Relaxed structures from a DFT study of these cases:
- a Ga vacancy near the interface of amorphous SiO2 on amorphous InGaZnO4
- a Ga vacancy with added H near the interface of amorphous SiO2 on amorphous InGaZnO4

They can include metastable forms and reference structures, such as a clean host or a free molecule. Learned potentials proposed many of the starting structures, and made any amorphous part.

A periodic cell (Ga19HIn20O150Si35Zn20, charge +3, net moment 1 μB), relaxed in r2SCAN:
245
Lattice="11 0 0 0 11 0 0 0 26.3236" pbc="T T T"
Si 9.323 10.163 0.096
O 7.624 10.021 0.203
O 6.688 1.933 0.397
O 4.61 10.337 0.404
O 9.752 0.606 0.567
O 4.621 3.802 0.582
Zn 0.475 5.816 0.608
O 1.58 7.489 0.567
Zn 8.811 2.211 0.668
Ga 6.285 0.201 0.785
O 2.049 2.593 0.753
O 1.903 10.446 0.83
In 5.447 5.834 0.943
O 9.585 6.011 1.122
O 10.023 9.062 1.11
O 6.78 7.447 1.168
Zn 3.005 3.973 1.925
Ga 0.865 8.867 1.857
In 8.739 7.623 2.028
In 1.734 1.103 2.181
O 9.125 3.167 2.321
O 1.067 4.839 2.301
Zn 4.476 9.578 2.472
O 6.092 10.978 2.588
O 4.343 5.511 2.706
O 2.494 8.583 2.88
Ga 10.691 3.752 3.008
O 3.397 0.065 3.232
O 6.073 3.027 3.231
O 10.803 7.628 3.175
O 0.62 10.453 3.191
O 3.188 2.679 3.379
Zn 7.885 2.588 3.642
Zn 3.554 7.109 3.599
O 0.596 2.242 3.663
In 4.937 1.39 3.846
Ga 5.588 4.67 3.847
O 8.128 8.672 3.812
Zn 0.741 6.08 3.929
O 7.093 5.766 4.03
O 5.019 8.383 3.974
Zn 7.27 10.412 4.062
Ga 2.173 9.999 4.178
O 8.498 0.891 4.444
O 10.275 4.713 4.614
Zn 6.653 7.557 4.639
In 10.627 0.687 4.768
O 2.406 6.267 4.941
Ga 2.419 2.352 5.024
In 9.926 8.325 4.953
O 5.777 0.035 5.388
O 1.847 0.641 5.462
O 4.865 4.83 5.54
In 8.336 5.172 5.621
O 7.317 3.282 5.722
O 2.722 9.114 5.702
O 4.258 2.179 5.799
Zn 4.823 9.263 5.82
O 10.817 9.902 5.874
Ga 3.16 5.06 6.224
O 0.235 7.079 6.195
O 1.871 3.663 6.262
O 8.611 7.236 6.26
O 10.138 1.968 6.422
Zn 10.864 3.788 6.35
In 7.997 1.382 6.532
Ga 1.963 7.617 6.494
O 6.104 7.935 6.622
Ga 5.633 3.573 6.767
Ga 4.703 0.828 7.029
O 8.235 10.345 7.078
In 2.067 10.555 7.324
O 9.478 4.889 7.422
O 3.226 6.518 7.396
Ga 7.635 8.623 7.518
O 4.329 10.117 7.615
O 6.091 1.842 7.706
Ga 10.159 6.715 7.681
Zn 10.066 9.966 7.697
O 6.588 4.954 7.823
O 4.005 4.018 7.9
Zn 5.326 6.62 7.86
O 3.046 1.262 8.199
O 1.684 8.623 8.204
Zn 10.409 1.748 8.41
Ga 2.489 2.998 8.383
O 0.4 0.088 8.521
O 9.379 8.221 8.517
O 8.45 2.233 8.584
O 0.666 3.236 8.746
Ga 8.024 4.146 8.792
O 0.534 6.127 8.874
O 6.949 8.983 9.255
In 2.449 6.963 9.411
Ga 6.764 1.573 9.521
O 4.62 7.487 9.52
Ga 10.905 4.624 9.719
In 4.94 9.559 9.667
Zn 4.809 4.133 9.761
Zn 0.959 9.554 9.946
O 5.307 0.573 10.146
O 6.574 3.369 10.099
O 9.115 4.798 10.117
O 3.171 3.019 10.259
In 8.565 8.896 10.534
O 2.854 10.016 10.576
In 3.174 1.023 10.653
O 3.634 5.538 10.656
O 10.219 10.143 10.668
H 8.998 6.248 10.985
O 7.71 0.999 11.129
O 1.499 7.905 11.126
O 6.511 5.806 11.161
O 9.647 2.395 11.376
O 0.751 4.79 11.398
Ga 4.822 6.806 11.407
O 9.234 7.075 11.49
Ga 10.445 0.721 11.578
O 1.191 1.321 11.725
Zn 2.616 4.207 11.685
O 4.793 8.646 11.898
In 7.622 3.063 12
O 7.018 5.274 12.259
In 0.268 6.735 12.377
O 7.583 9.256 12.421
Zn 10.715 3.613 12.534
In 2.744 8.979 12.633
O 3.592 0.87 12.803
O 5.655 2.659 12.902
Zn 7.933 0.173 13.019
O 4.56 6.314 13.201
O 9.908 10.95 13.254
Zn 8.483 7.744 13.382
Ga 5.833 9.113 13.404
O 6.033 0.03 13.536
Si 4.998 1.27 13.515
O 10.358 8.28 13.534
O 2.963 4.354 13.598
O 10.216 5.286 13.555
O 2.045 7.021 13.606
In 1.68 1.236 13.775
O 8.283 2.081 13.823
O 1.291 10.109 13.787
Si 3.197 5.966 13.984
O 10.964 2.486 14.075
Si 10.702 9.756 14.058
O 6.73 7.757 14.36
O 4.13 9.242 14.432
In 4.935 3.892 14.599
Si 9.509 2.398 14.86
O 4.555 1.849 15.003
O 6.458 5.072 15.062
Si 9.776 5.299 15.125
O 8.633 6.459 15.279
Si 6.978 6.527 15.431
O 9.189 3.85 15.499
O 2.375 1.882 15.639
O 3.563 5.824 15.585
O 10.198 9.841 15.593
Si 4.133 9.618 16.033
O 9.725 1.361 16.061
O 0.033 5.615 16.077
O 5.422 10.535 16.32
O 2.81 10.449 16.482
Si 9.475 10.867 16.622
O 7.881 10.685 16.679
O 4.454 3.818 16.884
O 6.573 7.019 16.914
Si 2.566 0.959 17.02
O 4.275 8.333 16.981
Si 3.562 5.205 17.103
Si 6.492 0.196 17.319
O 6.297 1.826 17.318
O 2.066 4.895 17.584
Si 0.525 5.454 17.605
Si 5.307 7.425 17.84
O 1.237 1.094 17.892
O 3.775 1.519 17.922
Si 4.981 2.592 17.888
O 4.411 6.096 18.135
O 10.092 10.659 18.087
O 0.5 6.933 18.252
O 10.591 4.448 18.453
O 6.331 10.708 18.85
Si 0.03 0.692 18.907
O 10.131 1.987 19.242
O 5.862 8.142 19.18
O 5.281 3.239 19.322
O 2.513 7.979 19.612
Si 1.022 7.345 19.72
Si 10.376 3.495 19.753
Si 5.789 9.615 19.911
O 0.597 0.015 20.244
O 4.221 9.85 20.24
O 3.136 4.242 20.433
O 0.063 8.439 20.422
O 1.108 6.011 20.619
O 0.711 3.457 20.664
Si 4.703 3.948 20.657
O 9.133 4.003 20.669
O 5.412 5.383 20.917
Si 3.256 8.715 20.858
Si 1.727 4.612 21.12
Si 0.6 9.743 21.243
O 6.553 9.736 21.322
O 4.055 7.599 21.722
O 2.114 9.434 21.747
O 4.926 3.014 21.951
Si 5.059 6.403 22.127
Si 8.805 3.965 22.256
O 7.494 3.071 22.543
O 10.707 10.022 22.539
O 6.463 7.044 22.565
O 1.901 4.739 22.715
Si 6.636 10.392 22.826
O 5.973 0.866 22.866
O 8.562 5.462 22.879
O 8.919 8.116 22.857
Si 6.053 2.464 22.976
O 10.118 3.434 23.037
O 8.22 10.652 23.083
Si 7.92 6.908 23.214
O 4.382 5.528 23.341
Si 9.399 9.597 23.356
Si 2.922 5.061 23.914
O 5.991 9.473 23.982
O 5.709 2.929 24.501
Si 10.541 3.453 24.603
O 0.704 2.349 24.825
O 2.943 3.694 24.807
O 2.416 6.353 24.771
O 7.714 6.928 24.844
O 9.72 9.624 24.942
O 2.971 0.939 25.249
O 10.9 4.942 25.211
O 2.852 9.108 25.16
O 9.121 3.198 25.389
Si 2.198 2.391 25.456
In 8.733 5.293 25.745
In 6.323 8.41 25.658
Si 2.788 7.582 25.761
Si 3.073 10.487 26.01
Si 5.91 3.246 26.072
O 6.863 4.571 26.305
O 4.355 7.328 26.252

A periodic cell (Ga19HIn20O150Si35Zn20, charge +3, net moment 1 μB), relaxed in r2SCAN:
245
Lattice="11 0 0 0 11 0 0 0 26.3236" pbc="T T T"
Si 9.356 10.126 0.073
O 7.657 9.979 0.153
O 4.688 10.268 0.265
O 6.718 1.903 0.369
O 9.769 0.573 0.548
O 1.603 7.457 0.548
Zn 8.832 2.172 0.602
O 4.658 3.768 0.594
Zn 0.493 5.785 0.566
Ga 6.307 0.163 0.718
O 2.158 2.501 0.755
O 2.012 10.386 0.828
In 5.447 5.803 0.949
O 9.592 6.004 1.044
O 10.056 9.037 1.1
O 6.707 7.469 1.161
Ga 0.956 8.793 1.844
In 8.701 7.607 1.884
Zn 3.047 3.879 1.963
In 1.849 1.016 2.197
O 9.092 3.234 2.202
O 1.109 4.748 2.209
Zn 4.586 9.473 2.521
O 6.099 10.866 2.505
O 4.334 5.44 2.712
O 2.732 8.509 2.838
Ga 10.726 3.645 2.882
O 10.992 7.54 3.098
O 6.067 2.907 3.224
O 0.735 10.293 3.171
O 3.501 10.99 3.296
O 0.517 2.081 3.434
Zn 7.906 2.488 3.476
O 3.215 2.613 3.495
Zn 3.682 7.04 3.708
O 8.211 8.63 3.67
Ga 5.575 4.56 3.827
Zn 0.856 5.951 3.832
O 7.036 5.697 3.943
Zn 7.41 10.361 3.88
In 5.029 1.27 3.984
O 5.189 8.274 4.139
Ga 2.267 9.886 4.156
O 8.584 0.867 4.307
O 10.391 4.597 4.509
In 10.675 0.639 4.715
Zn 6.856 7.511 4.769
In 10.032 8.218 4.817
O 2.425 6.209 4.975
Ga 2.588 2.251 5.19
O 6.134 10.956 5.281
O 1.812 0.598 5.45
In 8.448 5.012 5.382
O 4.834 4.673 5.519
O 7.321 3.24 5.677
O 2.762 9.043 5.701
O 8.504 7.092 5.771
O 10.752 9.839 5.792
Zn 4.991 9.409 5.88
O 4.298 1.95 5.977
O 0.205 7.037 6.224
O 1.884 3.599 6.32
Zn 10.874 3.713 6.323
Ga 3.182 5.004 6.279
In 7.928 1.298 6.412
O 10.112 1.914 6.356
Ga 1.966 7.555 6.498
Ga 5.691 3.538 6.78
O 6.202 7.984 6.752
O 9.469 4.881 7.27
O 8.254 10.421 7.266
In 2.075 10.495 7.275
O 3.265 6.488 7.414
Zn 10.094 9.836 7.628
O 4.306 10.163 7.607
Ga 4.592 0.985 7.684
O 6.186 1.89 7.718
Ga 10.208 6.582 7.745
Ga 7.569 8.775 7.731
O 3.983 3.952 7.927
O 6.526 4.936 7.858
Zn 5.348 6.608 7.919
O 1.674 8.579 8.19
O 2.831 1.28 8.324
Zn 10.378 1.667 8.332
O 9.267 8.095 8.324
O 0.388 0.006 8.441
Ga 2.391 3.074 8.44
O 8.502 2.266 8.586
O 0.575 3.199 8.792
Ga 8.009 4.14 8.762
O 0.586 6.025 8.888
In 2.442 6.964 9.433
O 6.917 9.119 9.438
O 4.623 7.53 9.538
Ga 6.894 1.527 9.586
O 5.146 0.697 9.769
Zn 4.828 4.102 9.785
Ga 10.855 4.566 9.823
In 4.86 9.596 9.759
O 9.09 5.029 9.934
Zn 0.92 9.62 9.954
O 6.6 3.349 10.108
O 3.118 3.083 10.292
O 2.829 10.059 10.606
O 10.19 10.289 10.635
In 2.997 1.087 10.686
O 3.651 5.568 10.658
In 8.501 9.143 10.728
H 8.948 6.445 10.888
O 7.766 0.928 11.14
O 1.452 7.972 11.102
O 6.484 5.803 11.181
O 9.703 2.726 11.425
O 0.743 4.9 11.447
Ga 4.825 6.824 11.44
Ga 10.245 0.931 11.533
O 9.186 7.222 11.462
O 1.077 1.361 11.718
Zn 2.599 4.288 11.708
O 4.757 8.669 11.935
In 7.643 3.02 11.983
O 7.041 5.284 12.261
In 0.202 6.835 12.357
O 7.53 9.294 12.587
Zn 10.744 3.761 12.681
In 2.69 9.018 12.653
O 3.515 0.946 12.791
O 5.617 2.696 12.885
Zn 7.835 0.252 13.064
O 9.849 0.048 13.214
O 4.527 6.31 13.227
O 5.923 0.072 13.535
Si 4.921 1.333 13.513
Zn 8.431 7.762 13.476
O 10.296 8.37 13.521
Ga 5.765 9.149 13.476
O 2.896 4.399 13.626
O 10.164 5.428 13.597
O 2.012 7.074 13.587
In 1.59 1.289 13.763
O 1.239 10.167 13.775
O 8.232 2.123 13.872
Si 3.144 6.009 14.004
Si 10.637 9.856 14.02
O 10.925 2.554 14.165
O 6.63 7.778 14.429
O 4.051 9.262 14.459
In 4.915 3.955 14.561
Si 9.448 2.466 14.908
O 4.491 1.924 14.994
O 6.432 5.099 15.111
Si 9.726 5.386 15.164
O 8.577 6.542 15.33
O 9.13 3.935 15.509
Si 6.914 6.562 15.49
O 2.325 1.906 15.628
O 3.5 5.886 15.606
O 10.154 9.948 15.562
O 9.632 1.446 16.13
O 10.989 5.679 16.111
Si 4.069 9.648 16.059
O 5.366 10.564 16.305
O 2.754 10.482 16.515
Si 9.42 10.925 16.626
O 7.831 10.694 16.672
O 4.429 3.86 16.875
Si 2.515 1.005 17.019
O 6.516 7.028 16.979
O 4.229 8.371 17.014
Si 3.516 5.225 17.105
Si 6.443 0.215 17.306
O 6.259 1.844 17.296
O 2.025 4.87 17.575
Si 0.502 5.47 17.624
O 1.185 1.152 17.89
O 3.732 1.568 17.912
Si 4.952 2.625 17.866
Si 5.238 7.446 17.88
O 10.05 10.689 18.083
O 4.33 6.122 18.158
O 0.532 6.942 18.283
O 10.55 4.473 18.462
O 6.278 10.722 18.834
Si 10.992 0.717 18.906
O 5.798 8.158 19.219
O 10.084 2.002 19.268
O 5.285 3.258 19.3
O 2.534 8.002 19.656
Si 10.348 3.515 19.759
Si 1.051 7.35 19.75
Si 5.77 9.642 19.924
O 0.586 0.019 20.222
O 4.219 9.894 20.315
O 3.128 4.201 20.417
O 0.073 8.436 20.438
O 0.696 3.462 20.646
Si 4.702 3.952 20.639
O 1.142 6.014 20.648
O 9.126 4.05 20.691
O 5.37 5.406 20.894
Si 3.257 8.745 20.911
Si 1.732 4.591 21.115
Si 0.591 9.76 21.236
O 6.594 9.759 21.3
O 4.055 7.626 21.776
O 2.096 9.463 21.775
O 4.957 3.025 21.934
Si 5.053 6.406 22.129
Si 8.823 3.959 22.279
O 6.482 7.009 22.544
O 10.674 10.051 22.51
O 7.519 3.055 22.552
O 1.918 4.676 22.712
Si 6.632 10.385 22.818
O 5.977 0.863 22.857
O 8.928 8.098 22.853
Si 6.067 2.459 22.967
O 10.158 3.409 23.013
O 8.577 5.434 22.975
O 8.205 10.629 23.14
Si 7.92 6.904 23.233
O 4.388 5.514 23.338
Si 9.402 9.582 23.355
Si 2.935 5.018 23.907
O 5.95 9.441 23.926
O 5.721 2.921 24.492
Si 10.578 3.418 24.581
O 0.736 2.321 24.845
O 2.975 3.657 24.808
O 2.396 6.306 24.752
O 7.696 6.949 24.858
O 9.782 9.591 24.927
O 2.858 9.057 25.111
O 2.993 0.885 25.195
O 10.92 4.909 25.184
O 9.14 3.164 25.336
Si 2.245 2.341 25.452
In 6.248 8.414 25.632
In 8.74 5.261 25.668
Si 2.795 7.538 25.724
Si 3.127 10.435 25.952
Si 5.937 3.226 26.063
O 4.354 7.265 26.204
O 6.884 4.556 26.293

A periodic cell (Ga19HIn20O150Si35Zn20, charge +4), relaxed in r2SCAN:
245
Lattice="11 0 0 0 11 0 0 0 26.3236" pbc="T T T"
O 6.864 4.55 0.009
Si 9.276 10.137 0.104
O 7.584 10.007 0.196
O 6.681 1.919 0.436
O 4.6 10.299 0.387
O 9.706 0.588 0.576
O 4.612 3.793 0.598
Zn 0.445 5.8 0.603
O 1.534 7.482 0.57
Zn 8.787 2.203 0.706
O 2.046 2.578 0.745
Ga 6.259 0.187 0.785
O 1.89 10.426 0.825
In 5.43 5.825 0.931
O 9.544 6.008 1.067
O 9.98 9.062 1.139
O 6.725 7.46 1.2
Zn 2.986 3.958 1.921
Ga 0.845 8.847 1.858
In 8.701 7.596 2.023
In 1.737 1.087 2.168
O 9.097 3.164 2.341
O 1.041 4.827 2.294
Zn 4.462 9.542 2.46
O 6.076 10.931 2.585
O 4.326 5.501 2.697
O 2.494 8.559 2.875
Ga 10.68 3.737 3.02
O 3.396 0.038 3.21
O 6.064 3.004 3.212
O 10.788 7.598 3.167
O 0.617 10.419 3.178
O 3.175 2.65 3.367
O 0.57 2.21 3.621
Zn 3.535 7.078 3.597
Zn 7.873 2.593 3.687
In 4.938 1.359 3.821
Ga 5.576 4.649 3.82
O 8.118 8.643 3.818
Zn 0.726 6.058 3.938
O 7.086 5.743 4.027
O 4.997 8.361 3.998
Zn 7.268 10.387 4.062
Ga 2.173 9.981 4.167
O 8.493 0.867 4.438
O 10.258 4.698 4.623
Zn 6.643 7.528 4.63
In 10.628 0.661 4.737
O 2.395 6.248 4.948
In 9.921 8.303 4.947
Ga 2.45 2.325 5.03
O 1.855 0.615 5.428
O 5.762 10.969 5.364
O 4.848 4.794 5.505
O 7.333 3.232 5.682
In 8.288 5.165 5.661
O 2.728 9.089 5.692
O 4.298 2.146 5.773
Zn 4.816 9.231 5.823
O 10.843 9.88 5.855
O 1.88 3.635 6.245
Ga 3.163 5.034 6.225
O 0.233 7.073 6.198
Zn 10.87 3.776 6.343
O 8.613 7.231 6.284
O 10.176 1.936 6.396
In 8.025 1.356 6.539
Ga 1.968 7.59 6.493
O 6.102 7.914 6.611
Ga 5.626 3.528 6.721
Ga 4.716 0.806 7.045
O 8.269 10.304 7.019
In 2.078 10.53 7.294
O 9.485 4.876 7.427
O 3.222 6.491 7.401
Ga 7.643 8.603 7.509
O 4.363 10.066 7.591
O 6.131 1.792 7.693
O 6.638 4.971 7.656
Ga 10.168 6.711 7.691
Zn 10.092 9.936 7.672
O 4.028 3.981 7.872
Zn 5.329 6.59 7.861
O 3.068 1.224 8.106
O 1.709 8.614 8.208
Zn 10.438 1.732 8.387
Ga 2.505 2.945 8.365
O 0.417 0.065 8.508
O 8.513 2.227 8.527
O 9.404 8.236 8.523
O 0.682 3.222 8.726
Ga 8.008 4.117 8.682
O 0.5 6.088 8.881
O 6.974 9.01 9.234
In 2.434 6.932 9.417
O 4.655 7.426 9.543
Ga 6.777 1.522 9.561
Ga 10.842 4.565 9.725
In 4.943 9.493 9.669
Zn 4.82 4.08 9.751
O 6.6 3.385 9.937
Zn 1.034 9.583 9.969
O 5.302 0.512 10.108
O 9.028 4.681 10.124
O 3.194 2.956 10.205
In 8.615 8.999 10.506
O 3.61 5.489 10.599
O 2.937 9.995 10.635
O 10.321 10.211 10.69
In 3.287 1.004 10.811
O 7.927 1.09 11.002
H 8.897 6.336 11.036
O 1.499 7.943 11.094
O 0.705 4.9 11.332
O 6.564 5.812 11.309
O 10.059 2.586 11.451
Ga 4.83 6.639 11.483
O 9.22 7.149 11.485
Ga 10.58 0.804 11.619
Zn 2.547 4.155 11.555
In 7.995 3.181 11.684
O 1.35 1.314 11.832
O 4.783 8.429 12.029
O 7.083 5.122 12.391
In 0.261 6.809 12.357
O 7.591 9.34 12.364
O 5.838 2.624 12.457
Zn 0.085 3.75 12.749
In 2.748 8.933 12.707
Zn 7.943 0.301 12.85
O 3.727 0.986 12.915
O 9.899 0.029 13.217
O 4.421 5.698 13.165
O 2.268 4.233 13.449
Zn 8.495 7.846 13.358
Ga 5.83 9.208 13.422
O 6.109 0.098 13.517
Si 5.196 1.453 13.459
O 2.119 6.955 13.505
O 10.368 8.373 13.504
O 10.263 5.383 13.585
O 8.295 2.224 13.682
O 1.306 10.172 13.766
In 1.837 1.341 13.904
In 5.667 4.167 14.03
Si 2.96 5.637 13.966
Si 10.716 9.854 14.039
O 10.949 2.501 14.148
O 6.761 7.832 14.328
O 4.123 9.292 14.427
O 5.037 2.348 14.79
Si 9.443 2.479 14.827
Si 9.787 5.385 15.148
O 8.701 6.607 15.312
O 9.101 3.951 15.423
O 6.404 5.327 15.433
O 3.352 5.61 15.523
Si 7.064 6.756 15.556
O 10.195 9.957 15.563
O 2.264 1.943 15.773
O 9.54 1.444 16.041
Si 4.076 9.697 16.03
O 0.05 5.584 16.112
O 5.346 10.657 16.254
O 2.73 10.488 16.457
O 7.821 10.646 16.639
Si 9.401 10.928 16.596
O 4.425 3.754 17.02
O 6.662 7.387 16.979
O 4.249 8.428 16.992
Si 2.502 0.996 17.066
Si 3.555 5.106 17.06
Si 6.45 0.194 17.303
O 6.309 1.809 17.408
Si 0.541 5.445 17.648
O 2.072 4.904 17.68
Si 5.274 7.495 17.834
Si 4.964 2.552 17.948
O 1.226 1.079 18.034
O 3.776 1.442 17.956
O 4.452 6.114 17.957
O 10.014 10.729 18.063
O 0.478 6.938 18.27
O 10.56 4.467 18.484
O 6.282 10.607 18.8
Si 10.946 0.711 18.948
O 10.054 2.016 19.275
O 5.717 8.095 19.274
O 5.275 3.122 19.428
O 2.492 8.004 19.629
Si 1.011 7.344 19.732
Si 10.321 3.522 19.781
Si 5.733 9.599 19.926
O 0.439 0.013 20.304
O 4.187 9.891 20.316
O 0.033 8.414 20.449
O 3.087 4.168 20.45
O 1.123 6.011 20.632
O 0.642 3.465 20.709
Si 4.654 3.898 20.69
O 9.085 4.053 20.708
O 5.324 5.361 20.915
Si 3.218 8.735 20.887
Si 1.697 4.594 21.131
Si 0.541 9.726 21.268
O 6.541 9.741 21.318
O 4.001 7.609 21.759
O 2.064 9.457 21.761
O 4.862 3.028 22.037
Si 5.005 6.398 22.114
Si 8.758 3.95 22.286
O 6.434 7.018 22.521
O 7.454 3.048 22.558
O 10.671 9.977 22.587
O 1.874 4.726 22.732
Si 6.596 10.379 22.823
O 5.938 0.851 22.884
O 8.88 8.074 22.884
Si 6.013 2.448 23.002
O 8.512 5.416 23.01
O 10.071 3.392 23.055
O 8.178 10.616 23.125
Si 7.852 6.891 23.234
O 4.358 5.545 23.366
Si 9.357 9.553 23.38
Si 2.905 5.044 23.918
O 5.939 9.447 23.967
O 5.706 2.896 24.541
Si 10.534 3.411 24.601
O 0.705 2.323 24.82
O 2.945 3.674 24.809
O 2.373 6.311 24.806
O 7.612 6.933 24.861
O 9.683 9.584 24.966
O 2.969 0.916 25.248
O 10.872 4.917 25.199
O 2.822 9.082 25.154
Si 2.202 2.371 25.448
O 9.136 3.171 25.437
In 8.696 5.288 25.674
In 6.243 8.416 25.672
Si 2.748 7.56 25.765
Si 3.054 10.461 25.997
Si 5.904 3.228 26.099
O 4.313 7.316 26.269

A periodic cell (Ga19HIn20O150Si35Zn20), relaxed in r2SCAN:
245
Lattice="11 0 0 0 11 0 0 0 26.3236" pbc="T T T"
O 6.881 4.561 -0.001
Si 9.335 10.098 0.087
O 4.748 10.303 0.118
O 7.638 9.979 0.152
O 9.761 0.571 0.445
O 6.724 1.907 0.389
O 1.57 7.48 0.532
Zn 8.841 2.169 0.638
O 4.645 3.77 0.584
Zn 0.471 5.791 0.6
Ga 6.306 0.171 0.735
O 2.166 2.514 0.741
O 2.092 10.431 0.825
In 5.432 5.815 0.958
O 9.568 6.035 1.01
O 10.03 9.051 1.146
O 6.68 7.483 1.163
In 8.679 7.595 1.921
Ga 0.954 8.752 1.906
Zn 3.037 3.884 1.991
In 1.927 1.021 2.217
O 9.077 3.238 2.215
O 1.103 4.752 2.212
O 6.111 10.816 2.502
O 4.342 5.414 2.705
Zn 4.654 9.412 2.671
O 2.722 8.474 2.845
Ga 10.72 3.638 2.886
O 10.988 7.502 3.095
O 6.056 2.86 3.182
O 0.77 10.279 3.156
O 3.549 10.945 3.322
O 0.498 2.05 3.362
O 3.205 2.541 3.453
Zn 7.912 2.516 3.547
Zn 3.708 7.017 3.739
O 8.22 8.582 3.687
Ga 5.613 4.525 3.807
O 7.07 5.656 3.911
Zn 0.859 5.938 3.906
Zn 7.45 10.32 3.885
In 5.072 1.23 4.026
O 5.175 8.25 4.197
Ga 2.288 9.864 4.168
O 8.607 0.84 4.28
O 10.374 4.597 4.493
In 10.696 0.617 4.677
Zn 6.87 7.443 4.823
In 10.015 8.179 4.826
O 2.471 6.183 4.966
Ga 2.615 2.224 5.188
O 6.188 10.908 5.287
O 1.822 0.569 5.429
In 8.419 4.995 5.426
O 4.843 4.604 5.47
O 7.356 3.173 5.598
O 2.763 9.042 5.718
O 10.686 9.836 5.768
O 8.63 7.013 5.888
Zn 5.063 9.352 5.932
O 4.304 1.876 5.977
O 1.866 3.611 6.155
O 0.288 7.027 6.159
O 10.18 1.897 6.303
Zn 10.915 3.698 6.266
Ga 3.198 4.96 6.282
In 7.987 1.263 6.405
Ga 2.017 7.542 6.514
Ga 5.664 3.509 6.795
O 6.223 7.935 6.83
O 9.519 4.798 7.302
In 2.134 10.506 7.281
O 3.269 6.461 7.418
O 8.231 10.435 7.386
Ga 10.15 6.614 7.585
Zn 10.105 9.855 7.63
O 4.333 10.133 7.623
O 6.23 1.87 7.684
O 6.636 4.92 7.689
Ga 4.653 0.946 7.756
O 3.977 3.95 7.816
Ga 7.59 8.73 7.783
Zn 5.377 6.521 7.987
O 1.735 8.588 8.209
Zn 10.511 1.702 8.286
O 9.315 8.12 8.304
O 0.434 0.004 8.409
O 2.903 1.266 8.396
O 8.608 2.207 8.461
Ga 2.554 3.078 8.578
Ga 8.069 4.079 8.611
O 0.719 3.224 8.814
O 0.493 6.073 8.813
In 2.405 6.916 9.432
Ga 7.044 1.423 9.525
O 6.945 9.025 9.497
O 4.63 7.452 9.571
Ga 10.83 4.594 9.744
O 5.266 0.63 9.756
In 4.9 9.506 9.764
Zn 1.032 9.592 9.935
O 6.824 3.242 9.973
O 9.019 4.836 10.013
O 3.292 3.054 10.372
Zn 5.094 3.812 10.626
O 3.465 5.606 10.716
In 8.514 9.45 10.746
O 2.958 10.039 10.686
O 10.407 10.264 10.725
In 3.133 1.055 10.836
O 8.025 0.668 10.911
H 8.814 6.632 10.929
O 1.478 7.996 11.104
O 0.646 5.016 11.347
O 6.245 5.527 11.257
O 9.988 2.704 11.374
Ga 4.766 6.687 11.494
O 9.157 7.377 11.46
Ga 10.462 0.923 11.57
Zn 2.456 4.272 11.638
In 8.076 3.398 11.677
O 1.249 1.414 11.827
O 4.765 8.479 12.061
O 5.66 2.719 12.291
In 0.178 6.906 12.325
O 7.068 5.169 12.439
O 7.526 9.407 12.607
In 2.694 8.959 12.72
Zn 0.023 3.84 12.773
Zn 7.838 0.45 12.927
O 3.605 1.122 12.926
O 9.838 0.121 13.206
O 4.381 5.776 13.251
O 5.963 0.219 13.435
Si 5.092 1.604 13.402
Zn 8.422 7.844 13.389
O 2.205 4.309 13.536
O 2.052 7.017 13.546
O 10.309 8.439 13.538
Ga 5.797 9.276 13.473
O 8.204 2.363 13.649
O 10.152 5.502 13.587
O 1.258 10.236 13.751
In 1.717 1.438 13.911
In 5.732 4.272 14.014
Si 2.912 5.71 14.014
Si 10.661 9.94 14.001
O 10.864 2.568 14.169
O 6.661 7.86 14.434
O 4.061 9.33 14.445
O 5.096 2.471 14.743
Si 9.364 2.567 14.804
Si 9.729 5.462 15.155
O 9.042 4.033 15.44
O 8.659 6.679 15.401
O 6.364 5.37 15.539
O 10.181 10.065 15.548
O 3.27 5.721 15.591
Si 7.015 6.804 15.633
O 2.195 1.927 15.784
O 9.373 1.525 16.028
Si 4.022 9.714 16.043
O 0.02 5.623 16.106
O 5.298 10.674 16.239
O 2.685 10.474 16.534
Si 9.342 0.002 16.561
O 7.776 10.635 16.631
O 4.37 3.787 17.027
O 4.232 8.444 17.003
Si 2.459 1.016 17.06
Si 3.518 5.143 17.079
O 6.653 7.409 17.086
Si 6.407 0.209 17.271
O 6.28 1.823 17.375
Si 0.517 5.468 17.63
O 2.036 4.908 17.714
Si 4.927 2.562 17.906
Si 5.233 7.515 17.869
O 3.751 1.453 17.952
O 4.402 6.139 18.01
O 9.958 10.801 18.034
O 1.219 1.099 18.091
O 0.483 6.962 18.264
O 10.519 4.511 18.479
O 6.239 10.628 18.776
Si 10.916 0.734 18.94
O 10.025 2.042 19.291
O 5.649 8.125 19.32
O 5.292 3.119 19.39
O 2.504 8.066 19.611
Si 1.046 7.358 19.713
Si 10.305 3.55 19.764
Si 5.727 9.64 19.93
O 0.355 10.994 20.3
O 3.098 4.087 20.446
O 4.199 9.947 20.385
O 0.044 8.386 20.457
O 1.212 6.021 20.597
O 0.637 3.492 20.672
Si 4.677 3.874 20.66
O 9.088 4.092 20.711
O 5.289 5.364 20.869
Si 3.224 8.77 20.892
Si 1.723 4.583 21.104
Si 0.522 9.72 21.261
O 6.604 9.793 21.275
O 3.989 7.614 21.748
O 2.053 9.48 21.75
O 4.933 3.015 22.006
Si 4.996 6.394 22.081
Si 8.795 3.953 22.295
O 7.512 3.014 22.549
O 6.443 6.98 22.459
O 10.675 9.94 22.594
O 1.886 4.713 22.703
Si 6.635 10.364 22.81
O 5.977 0.841 22.905
O 8.867 8.052 22.85
Si 6.062 2.439 23.002
O 10.134 3.418 23.026
O 8.509 5.407 23.019
O 8.208 10.6 23.149
Si 7.833 6.883 23.233
O 4.359 5.532 23.325
Si 9.366 9.512 23.392
Si 2.906 5.047 23.899
O 5.964 9.365 23.867
O 5.742 2.921 24.52
Si 10.562 3.435 24.596
O 2.373 6.342 24.733
O 0.73 2.344 24.838
O 2.958 3.686 24.792
O 7.583 6.931 24.846
O 9.725 9.475 24.96
O 2.991 0.916 25.148
O 2.849 9.08 25.097
O 10.91 4.927 25.184
Si 2.241 2.362 25.446
O 9.131 3.176 25.356
In 8.713 5.276 25.656
Si 2.768 7.566 25.723
In 6.189 8.455 25.659
Si 3.156 10.47 25.921
Si 5.941 3.228 26.095
O 4.321 7.274 26.207
